Relaxed structures: amorphous SiO2/HfO2 with an oxide layer of 50% B and 50% Be

Each slab has the added oxide between SiO2 below and HfO2 above. Learned potentials melted, quenched and relaxed it. DFT then relaxed only its middle, for up to 12 steps.

A slab (B4Be4Hf24O106Si24), relaxed in r2SCAN:
162
Lattice="10.5 0 0 0 10.5 0 0 0 28" pbc="T T F"
O 4.816 9.271 5.176
O 5.303 1.534 5.303
O 2.946 6.941 5.4
O 7.318 10.379 5.388
O 1.127 8.597 5.491
O 5.71 4.229 5.604
Si 5.718 0.02 5.75
O 1.994 0.681 5.82
O 5.503 6.865 5.884
Si 4.252 7.87 5.892
O 0.053 6.23 5.967
O 7.854 5.862 6.102
Si 1.434 7.113 6.085
O 9.991 10.393 6.094
Si 5.011 2.874 6.185
O 3.381 3.003 6.151
O 0.699 2.908 6.26
Si 1.025 9.971 6.319
Si 8.499 0.38 6.4
O 8.59 2.023 6.377
Si 6.28 5.552 6.391
Si 2.096 2.129 6.576
Si 9.253 5.872 6.935
Si 9.8 2.844 7.107
O 5.594 0.103 7.373
O 3.852 8.416 7.359
O 9.397 4.352 7.473
O 5.571 2.79 7.729
O 1.685 7.072 7.705
O 1.512 9.627 7.849
O 8.112 10.235 7.843
O 6.005 5.307 7.992
O 2.183 1.842 8.18
O 9.069 6.907 8.198
Si 2.499 8.381 8.241
O 10.091 1.973 8.444
Si 6.66 10.375 8.555
Si 5.738 3.947 8.868
Si 0.985 1.803 9.254
O 7.245 3.686 9.374
O 6.18 9.066 9.356
O 6.94 0.987 9.738
Si 8.977 6.684 9.83
O 2.833 8.596 9.772
O 1.042 0.443 10.124
O 4.824 3.977 10.212
O 1.031 3.047 10.288
O 7.482 7.056 10.303
O 9.126 5.16 10.432
O 10.213 7.522 10.47
Si 8.032 4.013 10.716
Si 6.301 8.106 10.662
O 4.836 7.392 10.863
Si 7.948 1.157 11.004
O 9.139 0.073 11.067
O 8.698 2.601 11.126
Si 3.414 8.118 11.207
Si 0.202 0.171 11.48
O 2.152 7.198 11.735
Si 5.263 4.108 11.8
Si 0.594 7.676 11.831
Si 1.182 2.915 11.886
O 6.886 4.328 11.86
O 6.694 8.832 12.016
O 2.8 2.968 12.078
O 0.582 9.275 12.203
O 7.071 0.963 12.349
O 3.657 9.324 12.254
O 0.554 1.483 12.413
O 0.613 4.196 12.636
O 4.491 5.237 12.6
O 5.009 2.626 12.695
Be 6.47 10.067 12.758
B 3.638 2.309 12.888
O 10.381 6.761 12.964
Be 6.192 1.561 13.537
Si 0.134 5.323 13.685
O 3.198 1.441 13.809
O 5.603 0.043 13.95
Be 4.771 5.51 14.024
Hf 3.682 10.073 14.128
O 9.264 4.719 14.289
O 7.012 2.262 14.703
O 2.46 8.515 14.657
O 5.78 4.572 14.775
O 1.238 5.579 14.839
O 4.072 6.178 15.243
Hf 7.655 4.586 15.337
O 7.724 6.658 15.449
Hf 2.283 6.996 15.734
O 8.602 8.859 15.782
B 7.241 1.866 15.962
B 7.747 7.777 16.138
B 9.872 8.913 16.234
O 3.597 10.396 16.238
O 0.151 7.771 16.484
O 6.867 0.717 16.613
O 3.84 2.965 16.587
Hf 4.729 4.679 16.578
O 7.887 2.884 16.701
O 0.203 3.827 17.01
O 10.293 10.01 16.955
O 6.717 5.113 17.16
O 2.831 5.287 17.27
O 7.036 8.064 17.348
Hf 2.038 3.173 17.389
O 3.039 7.975 17.587
Hf 3.268 9.953 17.991
O 1.713 1.293 18.122
Be 8.304 2.686 18.162
Hf 7.052 10.091 18.172
Hf 10.379 7.94 18.505
O 8.573 1.249 18.617
Hf 10.303 4.903 18.613
O 8.938 6.497 18.611
Hf 10.434 0.497 18.672
Hf 6.713 6.257 18.743
O 4.908 4.884 18.762
O 5.155 9.981 18.769
Hf 3.38 6.372 18.911
O 1.167 6.523 18.906
O 8.647 3.855 19.113
O 8.835 9.257 19.106
O 1.303 9.362 19.111
O 1.559 3.899 19.189
O 5.126 7.32 19.23
O 3.329 0.065 20.738
O 6.825 0.061 20.739
O 10.33 0.06 20.744
O 3.332 5.315 20.746
O 6.827 5.311 20.748
O 10.326 5.311 20.748
O 3.324 2.788 20.94
O 6.825 2.787 20.94
O 10.33 2.784 20.939
O 3.325 8.039 20.943
O 6.828 8.034 20.938
O 10.327 8.035 20.935
Hf 1.577 3.899 21.233
Hf 5.076 3.901 21.233
Hf 8.579 3.901 21.23
Hf 5.078 9.149 21.226
Hf 1.576 9.151 21.225
Hf 8.576 9.15 21.225
Hf 3.326 1.312 22.325
Hf 6.825 1.314 22.323
Hf 10.327 1.315 22.326
Hf 3.326 6.565 22.33
Hf 6.828 6.563 22.33
Hf 10.327 6.567 22.327
O 1.584 0.019 22.698
O 5.078 0.019 22.697
O 8.57 0.022 22.695
O 1.583 5.271 22.702
O 5.077 5.268 22.707
O 8.579 5.271 22.703
O 1.575 2.459 22.758
O 5.073 2.459 22.754
O 8.578 2.461 22.75
O 1.573 7.712 22.752
O 5.078 7.709 22.751
O 8.578 7.712 22.751

A slab (B4Be4Hf24O106Si24), relaxed in r2SCAN:
162
Lattice="10.5 0 0 0 10.5 0 0 0 28" pbc="T T F"
O 3.835 1.949 5.24
O 5.42 7.312 5.238
O 4.566 9.791 5.322
O 7.179 9.641 5.4
O 4.214 4.76 5.487
O 2.009 0.063 5.673
O 0.617 8.298 5.73
O 9.753 10.49 5.731
O 2.869 7.014 5.777
Si 5.799 8.831 5.805
Si 3.579 0.453 5.883
O 0.619 5.64 5.866
Si 4.319 6.324 5.982
O 7.817 1.751 6.089
Si 3.627 3.347 6.085
Si 8.202 0.136 6.212
Si 0.658 9.84 6.228
O 2.006 3.444 6.263
Si 1.352 7.005 6.326
O 9.778 3.491 6.374
Si 0.667 4.243 6.696
Si 8.435 2.931 7.074
O 5.976 8.555 7.398
O 3.978 0.544 7.461
O 4.425 3.103 7.481
O 7.401 4.099 7.597
O 4.625 6.351 7.585
O 0.725 9.852 7.837
O 8.092 10.269 7.806
O 1.272 7.04 7.959
Si 4.677 1.736 8.32
O 0.771 4.534 8.294
O 8.822 2.155 8.441
Si 5.634 7.336 8.411
O 6.238 1.427 8.644
Si 7.788 0.97 8.855
O 6.863 6.361 8.86
Si 7.341 4.859 9.014
Si 1.625 7.102 9.537
Si 0.631 9.853 9.489
O 8.855 4.891 9.563
O 3.952 1.816 9.73
Si 10.425 4.62 9.672
O 5.046 7.927 9.75
O 6.202 4.177 9.932
O 1.685 8.675 9.922
O 0.987 0.84 10.056
O 2.97 6.574 10.233
O 0.56 6.034 10.293
O 9.824 9.308 10.28
O 7.933 0.718 10.427
O 0.096 3.327 10.595
Si 4.24 7.264 10.973
O 5.665 10.061 11.034
Si 0.905 2.048 11.17
Si 3.815 2.033 11.308
Si 5.693 4.504 11.439
O 2.357 2.641 11.526
O 4.94 5.955 11.641
Si 7.108 10.491 11.643
B 4.481 9.898 11.657
O 4.821 3.19 11.848
Si 9.412 8.774 11.817
O 3.985 8.599 11.934
O 7.835 9.084 11.925
O 3.812 0.544 12.022
Be 0.323 6.223 12.014
O 9.792 7.271 12.086
O 7.068 4.691 12.252
O 0.34 1.531 12.577
O 6.928 0.927 12.901
O 1.233 5.419 12.871
O 10.095 9.653 12.993
B 7.42 4.095 13.431
Si 0.46 0.313 13.654
Be 6.301 1.763 13.96
O 8.645 4.257 13.952
O 1.938 10.214 13.965
O 6.456 3.328 14.052
O 2.967 7.016 14.424
Hf 1.813 5.201 14.673
Be 4.308 6.234 14.732
O 3.943 4.699 14.87
O 5.574 6.976 15.035
Hf 2.955 8.889 14.97
O 10.433 0.929 15.076
O 5.408 1.547 15.201
O 0.709 3.483 15.185
B 5.942 8.268 15.215
O 7.223 8.68 15.325
O 0.055 5.979 15.375
O 4.897 9.278 15.35
Hf 9.304 4.418 15.785
Hf 5.325 3.572 15.868
O 10.034 8.573 15.969
Si 0.469 2.109 16.053
O 7.218 4.228 16.306
O 7.705 0.752 16.621
O 2.041 8.623 16.673
O 1.816 1.774 16.83
O 2.118 5.741 16.827
Hf 8.44 9.285 16.808
Hf 5.644 0.427 16.919
O 9.685 2.643 16.964
Hf 0.224 7.107 17.097
O 4.687 2.326 17.404
O 9.057 5.644 17.406
O 5.031 5.009 17.519
O 6.275 8.964 17.629
O 3.954 10.454 17.893
Hf 7.136 5.239 18.053
O 4.326 7.619 18.298
B 5.688 7.938 18.272
O 9.284 8.016 18.293
Hf 8.241 1.656 18.411
Hf 2.978 1.817 18.416
Hf 3.25 5.555 18.383
Hf 2.756 9 18.505
O 9.245 10.476 18.617
O 6.578 0.693 18.841
O 7.32 3.536 18.933
O 2.503 3.743 18.871
O 6.562 7.036 18.862
O 1.65 7.22 18.881
O 1.734 0.182 18.992
Be 9.545 9.136 19.273
O 10.475 1.946 20.533
O 5.221 1.961 20.532
O 10.479 5.448 20.535
O 5.224 5.451 20.532
O 5.223 8.949 20.525
O 10.472 8.954 20.528
O 2.499 1.955 20.732
O 7.749 1.955 20.727
O 7.754 5.449 20.722
O 2.502 5.452 20.728
O 2.499 8.954 20.72
O 7.746 8.95 20.731
Hf 1.384 0.203 21.014
Hf 6.637 0.203 21.014
Hf 1.387 3.704 21.02
Hf 6.633 3.704 21.017
Hf 1.387 7.204 21.012
Hf 6.636 7.198 21.013
Hf 3.97 1.955 22.118
Hf 9.22 1.95 22.116
Hf 9.22 5.449 22.115
Hf 3.972 5.454 22.118
Hf 3.97 8.953 22.108
Hf 9.223 8.95 22.113
O 0.013 0.198 22.488
O 2.823 0.202 22.539
O 5.263 0.205 22.48
O 8.074 0.204 22.541
O 0.013 3.699 22.489
O 2.823 3.706 22.549
O 5.264 3.706 22.492
O 8.072 3.704 22.543
O 0.014 7.205 22.482
O 2.823 7.207 22.539
O 5.264 7.204 22.485
O 8.073 7.196 22.541

A slab (B4Be4Hf24O106Si24), relaxed in r2SCAN:
162
Lattice="10.5 0 0 0 10.5 0 0 0 28" pbc="T T F"
O 3.696 0.195 5.251
O 1.957 2.213 5.288
O 0.95 10.071 5.338
O 6.264 9.827 5.451
O 7.103 7.134 5.624
O 8.821 9.131 5.634
Si 2.177 0.62 5.711
O 6.562 4.452 5.719
O 9.173 5.46 5.715
O 1.336 4.87 5.805
O 0.394 7.495 5.966
Si 5.102 0.3 6.107
O 3.919 3.954 6.063
Si 7.304 8.705 6.079
Si 10.387 9.056 6.122
O 5.554 1.892 6.227
Si 2.313 3.588 6.155
Si 7.601 5.665 6.161
Si 0.138 5.901 6.315
Si 5.445 3.518 6.521
O 2.238 0.575 7.319
O 4.855 10.169 7.591
O 2.057 3.175 7.702
O 6.982 8.707 7.692
O 10.259 9.547 7.664
O 7.612 5.646 7.784
O 0.058 5.784 7.93
O 5.776 3.847 8.111
Si 1.889 1.726 8.387
O 4.657 7.613 8.497
Si 5.565 8.991 8.457
O 0.335 1.472 8.783
O 2.492 6.079 8.776
Si 6.919 4.729 8.915
Si 10.296 10.442 8.993
Si 0.954 5.838 9.227
O 8.686 10.468 9.415
O 8.142 3.867 9.501
Si 3.437 7.218 9.478
O 2.938 1.53 9.58
O 2.747 8.59 9.822
O 6.243 9.368 9.929
O 0.541 4.458 9.996
Be 9.491 3.909 10.077
O 0.553 7.138 10.143
Be 1.305 8.569 10.122
O 0.529 9.806 10.224
O 6.265 5.482 10.274
Si 7.86 9.43 10.37
O 3.517 3.835 10.631
O 8.542 7.993 10.611
O 3.712 6.504 10.94
Si 3.066 2.296 10.983
Be 9.793 7.334 11.121
Be 0.785 3.647 11.403
O 9.68 3.528 11.595
Si 3.471 5.072 11.637
O 1.658 2.457 11.712
O 4.207 1.543 11.87
Si 6.185 5.561 11.909
O 7.936 10.132 11.874
O 1.919 5.051 12.354
O 7.41 4.673 12.526
O 10.228 6.7 12.497
O 6.133 7.104 12.546
O 1.502 9.123 12.517
O 4.798 4.93 12.564
Si 8.523 3.521 12.718
O 10.303 0.672 12.816
O 3.826 8.762 12.81
Si 8.669 0.553 12.92
O 7.954 2.011 12.879
B 2.533 8.345 12.94
Si 1.032 6.18 13.214
Si 5.294 8.162 13.448
Hf 4.342 0.499 13.467
Si 1.031 10.361 13.459
O 2.237 7.211 13.632
O 5.862 9.649 13.651
O 2.404 0.514 13.961
O 9.373 3.806 14.058
O 8.562 10.449 14.479
O 0.621 5.663 14.74
O 0.335 9.626 14.846
O 5.142 1.648 14.864
O 4.869 7.543 14.903
Si 10.45 4.226 15.119
B 9.529 9.875 15.22
O 1.155 3.199 15.391
O 7.081 2.98 15.513
B 6.208 1.931 15.602
O 9.568 4.235 16.523
O 9.219 9.437 16.506
O 2.895 8.8 16.721
O 2.67 0.948 16.837
O 6.582 1.153 16.758
O 2.754 6.3 16.778
Hf 4.668 7.724 16.814
O 6.33 8.964 16.816
O 6.484 6.439 16.891
O 9.805 6.865 16.935
Hf 1.231 7.66 16.866
O 9.915 1.523 16.969
Hf 1.389 2.364 17.146
Hf 8.175 2.592 17.128
Hf 7.992 7.877 17.242
O 3.295 3.291 17.87
O 5.615 3.465 17.956
B 4.512 2.703 18.151
O 0.886 9.177 18.202
O 0.973 4.069 18.341
Hf 9.819 5.295 18.293
Hf 2.744 10.207 18.288
Hf 6.307 10.38 18.313
Hf 9.775 0.003 18.357
Hf 2.708 5.207 18.409
Hf 6.421 5.223 18.433
O 8.14 4.07 18.512
O 4.579 9.295 18.532
O 8.061 9.247 18.714
O 8.072 1.292 18.832
O 4.593 1.456 18.77
O 4.564 6.263 18.752
O 1.122 6.574 18.769
O 1.057 1.159 18.905
O 8.091 6.566 18.876
O 2.815 0.106 20.502
O 6.32 0.106 20.502
O 9.818 0.106 20.503
O 2.823 5.357 20.502
O 6.324 5.356 20.498
O 9.82 5.355 20.501
O 2.824 2.634 20.702
O 6.325 2.635 20.699
O 9.823 2.634 20.7
O 2.823 7.885 20.696
O 6.321 7.884 20.694
O 9.823 7.884 20.696
Hf 1.072 1.522 20.988
Hf 4.575 1.524 20.986
Hf 8.073 1.522 20.988
Hf 1.073 6.773 20.983
Hf 4.572 6.773 20.982
Hf 8.072 6.772 20.981
Hf 2.824 4.108 22.088
Hf 6.325 4.111 22.086
Hf 9.823 4.108 22.088
Hf 2.821 9.36 22.086
Hf 6.321 9.357 22.085
Hf 9.821 9.358 22.086
O 1.07 0.154 22.46
O 4.569 0.155 22.458
O 8.071 0.155 22.463
O 1.072 2.962 22.516
O 4.576 2.964 22.513
O 8.074 2.965 22.513
O 1.073 5.403 22.457
O 4.575 5.404 22.456
O 8.072 5.407 22.459
O 1.071 8.213 22.509
O 4.572 8.213 22.509
O 8.07 8.214 22.506

A slab (B4Be4Hf24O106Si24), relaxed in r2SCAN:
162
Lattice="10.5 0 0 0 10.5 0 0 0 28" pbc="T T F"
O 8.274 3.358 5.182
O 6.327 1.685 5.264
O 5.627 4.313 5.498
O 10.084 5.055 5.591
O 4.597 10.316 5.624
O 1.891 0.118 5.723
Si 6.782 3.162 5.754
O 0.167 2.249 5.897
Si 9.652 3.538 6.038
O 1.067 7.062 6.044
O 9.786 10.264 6.023
O 9.02 7.674 6.064
O 7.184 9.766 6.126
Si 5.993 0.391 6.191
O 3.303 5.57 6.339
O 3.271 8.268 6.263
Si 3.222 9.884 6.344
Si 0.534 0.724 6.426
Si 10.114 6.482 6.402
Si 8.67 9.215 6.554
Si 4.653 4.762 6.763
Si 2.508 6.942 6.756
O 6.888 3.154 7.382
O 4.352 3.371 7.6
O 9.363 3.619 7.621
O 5.704 0.952 7.715
O 5.41 5.811 7.729
O 3.261 10.345 7.896
O 9.987 6.098 7.994
O 0.81 0.624 8.056
Si 5.638 2.513 8.188
O 8.748 9.251 8.176
O 2.224 7.022 8.348
Si 9.175 4.836 8.66
O 6.569 7.898 8.674
Si 2.168 0.381 8.945
O 7.698 5.417 8.924
Si 6.348 6.304 8.929
Be 1.209 7.088 9.358
Si 7.702 8.842 9.368
O 2.595 1.871 9.487
O 5.743 2.704 9.754
O 9.876 4.419 10.034
O 6.884 10.065 10.07
O 2.117 9.992 10.309
O 5.699 6.144 10.4
O 8.5 8.035 10.52
O 0.556 7.501 10.561
O 0.301 2.024 10.757
O 8.167 2.614 10.805
Si 1.893 2.361 10.851
Si 9.664 3.158 11.032
Si 6.585 2.71 11.132
O 2.065 3.894 11.222
O 4.509 9.967 11.397
Si 9.811 7.869 11.467
Si 6.092 10.315 11.466
Si 2.937 10.218 11.718
O 6.17 1.367 11.913
O 6.147 4.032 11.922
Si 5.425 5.5 11.856
O 2.643 1.409 12.033
O 3.836 5.464 12.074
O 10.061 9.281 12.284
O 9.938 3.68 12.51
Si 2.559 4.651 12.611
O 9.582 6.746 12.611
O 6.905 9.441 12.56
O 2.405 9.545 13.032
O 5.988 6.368 13.086
O 1.446 5.673 13.162
Be 2.876 2.032 13.57
B 9.89 9.637 13.56
O 2.922 3.507 13.662
B 9.329 3.771 13.739
Si 0.018 6.116 13.794
B 7.261 9.491 13.853
O 8.471 2.835 14.151
O 8.611 9.629 14.208
Be 1.88 10.293 14.269
O 9.712 4.861 14.478
O 0.276 10.07 14.509
O 2.798 1.046 14.723
Si 5.928 6.063 14.695
O 6.329 1.281 14.9
O 6.288 4.495 14.94
O 6.358 9.45 14.87
O 0.213 7.178 14.979
O 7.158 6.904 15.32
B 5.849 0.119 15.377
O 4.5 6.438 15.405
Hf 7.142 2.913 15.635
Be 9.374 9.956 15.663
O 4.906 0.062 16.364
O 9.25 0.679 16.568
Hf 3.458 1.611 16.7
O 9.024 8.742 16.724
O 5.203 2.86 16.847
O 2.078 8.535 16.795
O 1.617 0.636 16.949
O 1.927 3.114 16.909
O 8.824 3.253 16.882
Hf 0.291 7.434 16.94
Hf 3.659 7.179 17.074
Hf 7.437 7.283 17.204
Hf 0.113 1.978 17.321
O 5.495 8.079 17.284
O 1.656 6.055 17.387
O 9.279 6.257 17.696
O 6.864 5.459 17.869
O 3.949 5.546 18.202
O 7.043 0.404 18.274
O 3.681 0.5 18.429
Hf 5.387 4.097 18.419
Hf 2.106 4.417 18.413
Hf 8.687 4.471 18.44
Hf 5.4 9.8 18.382
Hf 8.82 10.047 18.429
Hf 1.923 9.814 18.453
O 0.136 3.56 18.813
O 0.215 8.564 18.795
O 10.479 0.754 18.87
O 3.556 8.455 18.904
O 7.357 8.469 18.929
O 3.621 3.15 18.968
O 7.15 3.235 19.006
O 1.899 4.429 20.567
O 5.4 4.433 20.568
O 8.892 4.433 20.569
O 1.899 9.678 20.562
O 5.4 9.681 20.563
O 8.89 9.682 20.563
O 1.902 1.902 20.757
O 5.404 1.905 20.763
O 8.902 1.906 20.761
O 1.901 7.152 20.759
O 5.402 7.154 20.764
O 8.9 7.155 20.761
Hf 0.152 3.018 21.049
Hf 3.652 3.018 21.049
Hf 0.152 8.266 21.045
Hf 3.653 8.267 21.046
Hf 7.151 8.272 21.049
Hf 7.151 3.023 21.052
Hf 1.902 0.43 22.145
Hf 5.403 0.432 22.149
Hf 8.901 0.433 22.147
Hf 1.902 5.681 22.149
Hf 5.402 5.682 22.153
Hf 8.9 5.683 22.152
O 0.15 4.387 22.52
O 3.652 4.387 22.522
O 7.149 4.389 22.53
O 0.149 9.637 22.515
O 3.651 9.636 22.517
O 7.15 9.638 22.525
O 0.153 1.578 22.574
O 3.651 1.577 22.575
O 7.153 1.579 22.575
O 0.152 6.829 22.575
O 3.651 6.829 22.576
O 7.153 6.831 22.578

A slab (B4Be4Hf24O106Si24), relaxed in r2SCAN:
162
Lattice="10.5 0 0 0 10.5 0 0 0 29" pbc="T T F"
O 10.432 10.447 5.46
O 2.629 0.649 5.561
O 0.204 5.222 5.559
O 7.85 9.579 5.584
O 0.784 2.546 5.739
O 2.8 4.302 5.678
O 8.093 5.905 5.749
O 5.471 4.987 5.79
O 6.049 7.687 5.943
O 9.876 7.841 5.912
Si 1.084 0.961 6.042
O 5.212 10.276 5.957
Si 1.238 4.073 6.14
Si 9.383 9.387 6.154
O 4.524 2.376 6.274
Si 6.55 6.152 6.256
Si 9.622 6.257 6.259
Si 6.425 9.243 6.341
Si 4.026 0.804 6.43
Si 4.257 4.004 6.373
O 1.032 0.646 7.63
O 1.184 4.244 7.751
O 9.28 9.691 7.759
O 4.113 4.438 7.931
O 6.723 6.075 7.851
O 9.85 6.064 7.878
O 6.734 9.429 7.944
O 3.598 0.367 7.963
Si 8.024 10.09 8.707
Si 2.177 0.593 8.752
O 7.815 1.216 8.797
Si 0.467 5.274 8.771
O 5.628 2.714 9.077
Si 6.343 6.445 9.335
Si 4.728 4.027 9.36
O 1.635 6.239 9.402
O 2.224 2.013 9.474
O 5.261 7.645 9.534
Si 6.887 2.058 9.876
O 1.895 9.988 9.901
O 10.405 4.419 10.021
O 5.647 5.161 10.007
O 7.687 6.723 10.176
O 8.028 9.513 10.207
O 3.61 3.851 10.514
O 7.745 3.232 10.611
Si 2.76 2.538 10.895
O 6.198 1.071 10.971
Si 1.877 6.673 10.953
Si 4.78 7.94 11.058
O 0.922 7.936 11.197
Si 1.138 9.521 11.249
O 4.569 9.516 11.278
O 3.392 7.124 11.356
O 10.166 10.123 11.414
Si 0.461 4.182 11.541
O 3.679 1.465 11.645
Si 8.669 9.543 11.706
Si 4.96 0.49 11.827
O 1.459 2.923 11.755
Si 7.48 6.86 11.784
O 1.341 5.495 11.93
O 5.955 7.399 12.049
Si 8.043 3.82 12.127
O 8.531 8 12.276
O 9.658 3.882 12.416
O 7.588 5.369 12.405
O 1.951 9.874 12.624
O 8.036 0.03 12.78
O 7.44 2.735 13.119
Be 8.164 1.435 13.296
O 5.209 0.377 13.433
Si 1.551 9.351 14.112
Be 3.287 7.213 14.161
O 9.53 1.496 14.272
O 1.877 7.789 14.277
O 0.034 9.78 14.466
O 3.947 5.905 14.649
O 4.502 8.171 14.565
B 9.59 0.178 14.825
B 9.711 2.701 15.079
Hf 4.557 10.073 15.065
O 2.494 10.203 15.203
O 0.445 3.124 15.357
O 3.208 3.193 15.368
Be 3.813 4.699 15.517
Be 4.839 6.894 15.486
O 8.585 3.233 15.603
O 8.682 10.396 15.778
B 4.397 2.702 15.855
O 5.334 3.724 16.057
O 4.524 1.407 16.252
O 5.698 9.378 16.595
Hf 1.691 3.432 16.888
O 3.036 5.111 16.91
Hf 7.284 3.537 17.046
O 5.199 6.607 16.965
O 0.541 5.167 17.14
O 3.192 8.404 17.066
O 1.057 1.396 17.173
O 0.647 8.476 17.151
Hf 7.426 10.127 17.269
O 6.8 1.56 17.379
Hf 2.039 10.092 17.358
Hf 1.971 6.799 17.462
O 7.932 5.485 17.649
O 8.009 8.065 17.703
O 3.551 3.091 18.306
O 8.909 3.08 18.337
Hf 4.843 8.296 18.326
O 3.654 0.031 18.412
Hf 4.587 5.035 18.445
B 7.68 6.762 18.408
Hf 4.981 1.637 18.517
Hf 10.186 1.521 18.648
O 8.948 10.385 18.619
O 6.009 3.575 18.704
Hf 9.769 4.967 18.67
Hf 9.83 8.464 18.672
O 3.44 6.736 18.896
O 0.871 3.276 18.957
O 0.723 6.778 19.048
O 6.161 10.173 19.022
O 6.387 6.836 19.099
O 0.882 10.166 19.082
O 8.775 6.718 19.405
O 4.89 8.518 20.476
O 4.898 5.187 20.592
O 10.244 1.457 20.692
O 10.285 4.894 20.677
O 10.23 8.512 20.732
O 5.055 1.512 20.811
O 2.321 5.015 20.813
O 2.243 8.477 20.754
O 2.26 1.359 20.899
Hf 1.42 3.223 21.041
Hf 6.247 10.172 21.047
O 7.515 4.716 21.103
Hf 1.214 6.678 21.06
Hf 1.132 10.174 21.124
Hf 6.456 6.542 21.23
O 7.491 8.568 21.274
O 7.566 1.084 21.699
Hf 6.368 3.021 22.189
Hf 3.73 8.45 22.168
Hf 9.094 4.901 22.287
Hf 3.85 5.151 22.322
Hf 9.153 8.243 22.325
Hf 3.782 1.264 22.421
Hf 9.327 1.564 22.42
O 3.007 3.228 22.491
O 0.091 3.227 22.567
O 10.4 6.653 22.629
O 5.079 6.98 22.605
O 5.026 9.987 22.617
O 7.96 6.594 22.748
O 2.587 6.768 22.658
O 2.476 10.111 22.73
O 9.999 10.138 22.773
O 8.178 3.174 23.129
O 5.539 4.507 23.109
O 5.308 1.954 23.429

A slab (B4Be4Hf24O106Si24), relaxed in r2SCAN:
162
Lattice="10.5 0 0 0 10.5 0 0 0 28" pbc="T T F"
O 8.019 7.15 5.13
O 6.321 9.27 5.235
O 5.318 6.712 5.382
O 4.869 4.063 5.523
O 8.17 0.663 5.585
Si 6.573 7.713 5.708
O 5.598 1.404 5.757
O 0.346 6.641 5.777
O 3.066 2.214 5.935
Si 6.651 0.181 6.022
O 2.818 5.676 6.029
Si 4.449 5.534 6.122
O 0.367 1.914 6.173
Si 9.285 6.987 6.168
Si 4.62 2.615 6.255
O 8.524 3.012 6.354
Si 9.27 1.555 6.45
O 1.88 10.378 6.5
Si 1.857 1.486 6.732
Si 1.638 6.504 6.779
O 9.398 8.479 6.821
O 8.886 5.684 7.051
O 2.342 7.92 7.099
O 6.735 7.722 7.328
Si 8.494 4.187 7.467
O 6.513 10.289 7.62
O 4.791 5.529 7.718
Si 1.972 9.331 7.734
O 9.37 0.597 7.774
O 4.869 2.918 7.856
Si 9.541 9.507 8.077
O 7.057 4.287 8.167
O 1.124 5.967 8.245
O 2.27 1.735 8.32
Si 6.81 8.898 8.438
O 9.59 3.572 8.495
Si 5.484 4.293 8.512
O 0.569 9.319 8.57
O 3.149 9.835 8.726
O 8.348 9.065 9.032
Si 1.636 6.454 9.781
Si 1.72 1.613 9.868
O 6.21 8.424 9.882
O 8.451 1.598 9.956
Si 9.413 2.927 9.983
O 5.206 4.436 10.106
O 2.211 7.938 10.144
O 0.418 2.438 10.284
O 2.827 5.489 10.319
Si 2.739 9.483 10.282
O 5.924 0.792 10.388
O 1.574 0.127 10.512
O 0.284 6.321 10.65
O 2.909 2.303 10.728
Si 7.393 0.923 10.959
O 8.791 3.913 11.079
O 8.411 7.346 11.149
Si 4.157 5.108 11.157
Si 7.25 8.484 11.166
Be 4.749 0.51 11.273
O 3.888 9.773 11.325
O 7.837 9.948 11.514
Si 9.896 7.078 11.745
O 4.894 6.342 11.923
Be 7.738 3.49 12.039
O 7.388 1.92 12.271
Si 3.221 2.552 12.272
O 3.697 4.1 12.364
O 10.49 8.494 12.39
O 4.58 1.649 12.467
O 6.406 8.089 12.539
B 5.729 6.918 12.816
O 6.672 4.1 12.964
O 9.917 6.297 13.191
O 2.089 2.169 13.392
Hf 6.018 2.345 13.776
O 6.034 6.479 14.105
Hf 10.324 7.914 14.242
Be 6.461 4.915 14.273
O 8.648 9.537 14.737
Si 1.508 2.716 14.824
O 5.259 9.316 14.795
O 4.636 1.162 14.953
O 7.573 1.698 14.961
O 10.427 2.846 14.997
O 5.306 3.902 15.004
O 1.664 7.6 15.026
O 2.295 4.089 15.087
O 7.905 4.707 15.097
Hf 6.852 8.215 15.192
O 8.671 7.055 15.279
B 4.64 10.34 15.372
Si 8.17 0.342 15.624
B 8.477 5.765 15.714
B 2.153 6.766 15.993
O 2.077 1.736 16.137
O 3.541 6.398 16.248
Be 3.701 1.374 16.252
Hf 3.835 4.323 16.269
Hf 9.006 3.263 16.411
O 3.902 10.307 16.565
O 9.239 1.008 16.689
O 7.116 10.125 16.662
O 1.266 6.176 16.83
O 6.556 7.229 16.826
O 8.924 5.438 16.967
O 4.632 2.191 17.338
O 7.501 3.044 17.729
O 5.189 4.76 17.731
O 0.009 3.474 17.804
O 2.517 3.654 18.048
Hf 1.348 1.967 18.132
Hf 4.83 6.784 18.147
O 8.819 8.746 18.229
Hf 8.341 6.869 18.362
O 4.77 8.679 18.411
Hf 4.67 0.053 18.491
Hf 8.429 0.112 18.473
Hf 1.278 5.23 18.543
Hf 5.821 3.135 18.59
O 2.941 0.938 19.017
O 6.483 0.952 19.047
O 10.173 0.994 19.033
O 3.028 6.245 19.029
O 10.084 6.241 19.124
O 6.584 6.407 19.158
O 1.324 4.882 20.715
O 4.819 4.884 20.718
O 8.329 4.886 20.717
O 1.319 10.133 20.71
O 4.829 10.135 20.711
O 8.323 10.136 20.71
O 1.328 2.162 20.898
O 4.822 2.163 20.903
O 8.325 2.162 20.903
O 1.325 7.408 20.908
O 4.824 7.41 20.905
O 8.322 7.411 20.906
Hf 3.074 1.044 21.189
Hf 6.573 1.045 21.192
Hf 10.075 1.043 21.19
Hf 3.074 6.291 21.2
Hf 6.573 6.294 21.197
Hf 10.073 6.292 21.2
Hf 1.326 3.626 22.296
Hf 4.823 3.627 22.298
Hf 8.327 3.627 22.297
Hf 1.324 8.877 22.295
Hf 4.825 8.879 22.294
Hf 8.324 8.882 22.295
O 3.074 2.474 22.723
O 6.573 2.48 22.719
O 10.077 2.477 22.717
O 3.069 4.918 22.674
O 6.574 4.921 22.668
O 10.078 4.92 22.674
O 3.076 7.728 22.726
O 6.572 7.731 22.723
O 10.072 7.73 22.723
O 3.071 10.168 22.657
O 6.576 10.174 22.666
O 10.073 10.172 22.665
